Relaxed structures from a DFT study of the aqueous cleavage of the Si-H bond of Si(OSiH3)3-H (a cluster model of silicon's native oxide) by OH⁻; 3 further explicit waters

They can include metastable forms and fragments. Learned potentials proposed many of the starting structures.

The reactants' complex (17 H, 7 O and 4 Si atoms, charge -1, singlet), relaxed in B3LYP-D4 in a continuum of water:
28
pbc="F F F"
Si -0.865 -0.719 -2.831
O -1.329 -1.089 -1.285
Si -2.109 -0.492 0.021
O -1.152 -0.643 1.317
Si -0.169 -0.211 2.559
O -2.521 1.056 -0.236
Si -2.203 2.672 -0.223
H -3.329 -1.276 0.237
O 0.953 -2.831 -0.274
O 2.471 -0.705 -0.273
O 3.708 -0.303 1.984
O 0.989 1.401 -0.748
H -1.276 0.663 -3.168
H -1.532 -1.674 -3.748
H 0.601 -0.865 -2.949
H 0.542 1.047 2.238
H 0.806 -1.3 2.792
H -0.992 -0.013 3.776
H -3.476 3.378 0.056
H -1.682 3.094 -1.542
H -1.219 2.988 0.839
H 0.09 -2.478 -0.542
H 1.567 0.585 -0.568
H 3.133 -0.785 -0.975
H 3.264 -0.88 2.621
H 3.225 -0.472 1.101
H 0.949 1.862 0.101
H 1.557 -2.013 -0.28

The products' complex (17 H, 7 O and 4 Si atoms, charge -1, singlet), relaxed in B3LYP-D4 in a continuum of water:
28
pbc="F F F"
Si 2.193 -1.172 2.38
O 1.506 -1.325 0.897
Si 0.454 -0.592 -0.134
O -0.549 -1.781 -0.657
Si -2.127 -2.231 -0.718
O 1.342 -0.148 -1.446
Si 1.878 1.207 -2.207
H -1.456 0.035 -3.217
O -0.31 0.627 0.533
O -1.86 -0.022 2.61
O 1.156 2.541 1.673
O -2.129 1.963 -0.883
H 2.72 -2.499 2.779
H 3.31 -0.197 2.335
H 1.192 -0.719 3.377
H -2.33 -3.054 -1.934
H -3.014 -1.044 -0.771
H -2.468 -3.039 0.479
H 2.577 2.099 -1.247
H 2.823 0.788 -3.268
H 0.748 1.949 -2.817
H -1.446 1.454 -0.36
H -1.242 -0.354 3.278
H -1.276 0.227 1.838
H 1.863 2.726 1.038
H -1.374 -0.568 -3.675
H 0.609 1.829 1.234
H -2.791 1.297 -1.12

An intermediate (17 H, 7 O and 4 Si atoms, charge -1, singlet), relaxed in B3LYP-D4 in a continuum of water:
28
pbc="F F F"
Si 0.782 -2.598 -1.272
O 0.553 -1.596 0.01
Si -0.267 -0.134 0.174
O 0.45 0.119 1.781
Si 1.87 -0.444 2.369
O -1.077 -0.401 -1.45
Si -2.624 -0.846 -1.727
H -1.615 -0.05 0.797
O -0.742 2.091 3.201
O 0.533 1.229 -0.416
O 0.524 3.552 1.109
O 0.203 1.002 -3.351
H 1.369 -1.894 -2.439
H -0.467 -3.279 -1.693
H 1.744 -3.638 -0.825
H 2.199 0.349 3.583
H 1.794 -1.872 2.775
H 2.993 -0.294 1.406
H -3.582 0.256 -1.434
H -2.762 -1.211 -3.161
H -3.024 -2.017 -0.901
H -0.312 2.122 4.069
H -0.295 0.359 -2.787
H 0.432 1.388 -1.371
H 0.567 2.756 0.532
H 0.086 3.212 1.917
H -0.325 1.318 2.737
H 0.994 0.52 -3.634

An intermediate (17 H, 7 O and 4 Si atoms, charge -1, singlet), relaxed in B3LYP-D4 in a continuum of water:
28
pbc="F F F"
Si -0.548 2.582 -0.073
O 0.087 1.212 0.618
Si 0.926 -0.135 0.225
O 2.459 0.254 -0.126
Si 3.558 1.381 -0.615
O 0.212 -0.766 -1.106
Si 0.578 -1.34 -2.617
H -3.043 -1.168 1.734
O -1.716 0.62 2.948
O -1.16 -2.699 1.834
O -2.729 -0.495 -0.695
O 0.935 -1.185 1.445
H -0.546 2.439 -1.548
H 0.285 3.74 0.323
H -1.927 2.758 0.429
H 2.863 2.663 -0.887
H 4.562 1.569 0.456
H 4.218 0.894 -1.848
H -0.692 -1.436 -3.368
H 1.507 -0.402 -3.29
H 1.21 -2.675 -2.505
H -1.02 0.831 2.303
H -1.281 -3.328 1.105
H -1.977 -2.079 1.784
H -1.781 -0.629 -0.862
H -2.848 -0.755 0.265
H -2.262 -0.077 2.479
H 0.13 -1.776 1.593
